Relaxed structures: Im-3m Ta(110) on Fm-3m MgO(100)

9 cells of Ta(110) on 8 of MgO(100), with [1-1-1] along [001]; the film is strained by +3.7% and −2.2% in the plane and −0.8% along its normal. The learned potential PET-MAD placed the film on the substrate, for up to three pairs of terminations. DFT then relaxed up to 6 Å on each side of the interface, with the rest of the substrate held and the rest of the film rigid, and the same atoms of each slab alone.

The interface (Mg72O72Ta45), relaxed in r2SCAN+rVV10:
189
Lattice="5.9181 5.9181 0 -5.9181 5.9181 0 0 0 43.2" pbc="T T F"
O 1.477 1.479 7.23
Mg -0.003 2.959 7.246
Mg 2.956 2.959 7.246
O -1.482 4.438 7.23
O 1.477 4.438 7.23
O 4.436 4.438 7.23
Mg -2.962 5.918 7.246
Mg -0.003 5.918 7.246
Mg 2.956 5.918 7.246
Mg 5.915 5.918 7.246
O -1.482 7.397 7.23
O 1.477 7.398 7.23
O 4.436 7.397 7.23
Mg -0.003 8.877 7.246
Mg 2.956 8.877 7.246
O 1.477 10.357 7.23
Mg 1.477 1.479 9.334
Mg -1.482 4.439 9.334
Mg 1.477 4.439 9.334
Mg 4.436 4.439 9.334
Mg -1.482 7.397 9.334
Mg 1.477 7.397 9.334
Mg 4.436 7.397 9.334
Mg 1.477 10.357 9.334
O -0.003 2.958 9.353
O 2.956 2.959 9.353
O -2.962 5.918 9.353
O -0.003 5.918 9.353
O 2.956 5.918 9.353
O 5.915 5.918 9.353
O -0.003 8.877 9.353
O 2.956 8.877 9.353
O 1.478 1.479 11.446
Mg -0.002 2.959 11.429
Mg 2.957 2.959 11.429
O -1.481 4.438 11.446
O 1.478 4.438 11.446
O 4.437 4.438 11.446
Mg -2.961 5.918 11.429
Mg -0.002 5.918 11.429
Mg 2.957 5.918 11.429
Mg 5.916 5.918 11.429
O -1.481 7.397 11.446
O 1.478 7.397 11.446
O 4.437 7.397 11.446
Mg -0.002 8.877 11.429
Mg 2.957 8.877 11.429
O 1.478 10.356 11.446
O 0 0 13.529
Mg -1.48 1.48 13.529
Mg 1.48 1.48 13.529
O -2.959 2.959 13.529
O 0 2.959 13.529
O 2.959 2.959 13.529
Mg -4.439 4.439 13.529
Mg -1.48 4.439 13.529
Mg 1.479 4.439 13.529
Mg 4.439 4.439 13.529
O -2.959 5.918 13.529
O 0 5.918 13.529
O 2.959 5.918 13.529
Mg -1.48 7.398 13.529
Mg 1.479 7.398 13.529
O 0 8.877 13.529
Mg 0 0 15.621
O -1.48 1.48 15.621
O 1.48 1.48 15.621
Mg -2.959 2.959 15.621
Mg 0 2.959 15.621
Mg 2.959 2.959 15.621
O -4.439 4.439 15.621
O -1.48 4.439 15.621
O 1.479 4.439 15.621
O 4.439 4.439 15.621
Mg -2.959 5.918 15.621
Mg 0 5.918 15.621
Mg 2.959 5.918 15.621
O -1.48 7.398 15.621
O 1.479 7.398 15.621
Mg 0 8.877 15.621
O 0 0 17.713
Mg -1.48 1.48 17.713
Mg 1.48 1.48 17.713
O -2.959 2.959 17.713
O 0 2.959 17.713
O 2.959 2.959 17.713
Mg -4.439 4.439 17.713
Mg -1.48 4.439 17.713
Mg 1.479 4.439 17.713
Mg 4.439 4.439 17.713
O -2.959 5.918 17.713
O 0 5.918 17.713
O 2.959 5.918 17.713
Mg -1.48 7.398 17.713
Mg 1.479 7.398 17.713
O 0 8.877 17.713
O -1.473 1.477 19.816
Mg 0.001 2.961 19.814
Mg 2.957 2.961 19.816
O -4.438 4.445 19.807
O -1.486 4.441 19.816
O 1.48 4.434 19.805
Mg -5.918 5.917 19.811
Mg -2.959 5.919 19.811
Mg 0.003 5.92 19.815
Mg 2.956 5.917 19.815
O -4.438 7.391 19.807
O -1.486 7.399 19.819
O 1.48 7.402 19.805
Mg 0.003 8.875 19.816
Mg 2.958 8.875 19.814
O -1.473 10.355 19.819
Mg 1.474 1.483 21.885
O 0.019 2.938 21.909
O 2.937 2.936 21.924
O -2.977 2.98 21.909
Mg -4.433 4.434 21.885
Mg -1.476 4.441 21.914
Mg 1.473 4.446 21.919
Mg 4.436 4.439 21.917
O -0.004 5.925 21.885
O 2.964 5.911 21.885
Mg -1.476 7.397 21.917
Mg 1.486 7.39 21.919
Mg 4.436 7.395 21.914
O 0.023 8.9 21.924
O -5.871 5.914 21.961
O -3.005 5.922 21.96
O -1.475 1.482 23.938
O -1.483 4.436 23.938
Mg -0.039 3.019 24.039
O 1.458 4.444 23.984
Mg 2.957 5.884 24.046
Mg 0.003 5.952 24.046
O -1.479 7.402 23.955
O 1.501 7.392 23.983
Mg 2.999 8.816 24.039
Mg -2.929 8.901 24.045
Mg -0.029 8.853 24.045
O -1.479 10.352 23.955
Mg -2.883 5.914 24.08
Mg 5.843 5.921 24.08
O 1.449 1.502 24.332
O -4.406 4.415 24.332
Ta 1.316 1.58 26.469
Ta -4.268 4.339 26.47
Ta 0.629 4.786 26.912
Ta 2.342 7.048 26.914
Ta -1.475 2.96 26.951
Ta 3.174 3.631 27.102
Ta 5.059 5.766 27.068
Ta -2.091 6.07 27.066
Ta -0.203 8.202 27.103
Ta 0.849 3.253 29.149
Ta -4.434 5.918 29.074
Ta 2.119 8.581 29.149
Ta -1.159 1.349 29.229
Ta -1.791 4.568 29.228
Ta 2.778 5.306 29.213
Ta 0.19 6.528 29.213
Ta -2.463 7.859 29.225
Ta -0.487 9.894 29.226
Ta 1.155 1.643 31.512
Ta -1.475 2.958 31.512
Ta 3.128 3.615 31.512
Ta -4.106 4.273 31.512
Ta 0.497 4.93 31.512
Ta 5.1 5.588 31.512
Ta -2.133 6.245 31.512
Ta 2.47 6.903 31.512
Ta -0.16 8.218 31.512
Ta -1.143 1.314 33.859
Ta 0.829 3.286 33.859
Ta -1.801 4.601 33.859
Ta 2.802 5.259 33.859
Ta -4.431 5.917 33.859
Ta 0.172 6.574 33.859
Ta -2.458 7.889 33.859
Ta 2.145 8.547 33.859
Ta -0.486 9.862 33.859
Ta 1.164 1.643 36.043
Ta -1.466 2.958 36.043
Ta 3.137 3.616 36.043
Ta -4.096 4.273 36.043
Ta 0.506 4.931 36.043
Ta 5.109 5.588 36.043
Ta -2.124 6.246 36.043
Ta 2.479 6.904 36.043
Ta -0.151 8.219 36.043

The strained slab of Im-3m Ta(110) alone (Ta45), relaxed in r2SCAN+rVV10:
45
Lattice="5.9181 5.9181 0 -5.9181 5.9181 0 0 0 22.4" pbc="T T F"
Ta 1.159 1.641 6.676
Ta -1.471 2.955 6.676
Ta 3.13 3.614 6.676
Ta -4.101 4.27 6.676
Ta 0.5 4.929 6.676
Ta 5.105 5.585 6.676
Ta -2.13 6.244 6.676
Ta 2.474 6.901 6.676
Ta -0.157 8.217 6.676
Ta -1.143 1.311 8.897
Ta 0.829 3.285 8.897
Ta -1.801 4.6 8.897
Ta 2.802 5.257 8.897
Ta -4.431 5.915 8.897
Ta 0.172 6.573 8.897
Ta -2.459 7.888 8.897
Ta 2.145 8.545 8.897
Ta -0.486 9.86 8.897
Ta 1.158 1.64 11.201
Ta -1.472 2.956 11.201
Ta 3.131 3.613 11.201
Ta -4.103 4.271 11.201
Ta 0.5 4.928 11.201
Ta 5.103 5.586 11.201
Ta -2.13 6.243 11.201
Ta 2.473 6.901 11.201
Ta -0.157 8.216 11.201
Ta -1.14 1.312 13.548
Ta 0.832 3.284 13.548
Ta -1.798 4.599 13.548
Ta 2.805 5.257 13.548
Ta -4.428 5.915 13.548
Ta 0.175 6.572 13.548
Ta -2.455 7.887 13.548
Ta 2.148 8.545 13.548
Ta -0.483 9.86 13.548
Ta 1.167 1.641 15.732
Ta -1.463 2.956 15.732
Ta 3.14 3.614 15.732
Ta -4.093 4.271 15.732
Ta 0.509 4.929 15.732
Ta 5.112 5.586 15.732
Ta -2.121 6.244 15.732
Ta 2.482 6.901 15.732
Ta -0.148 8.216 15.732
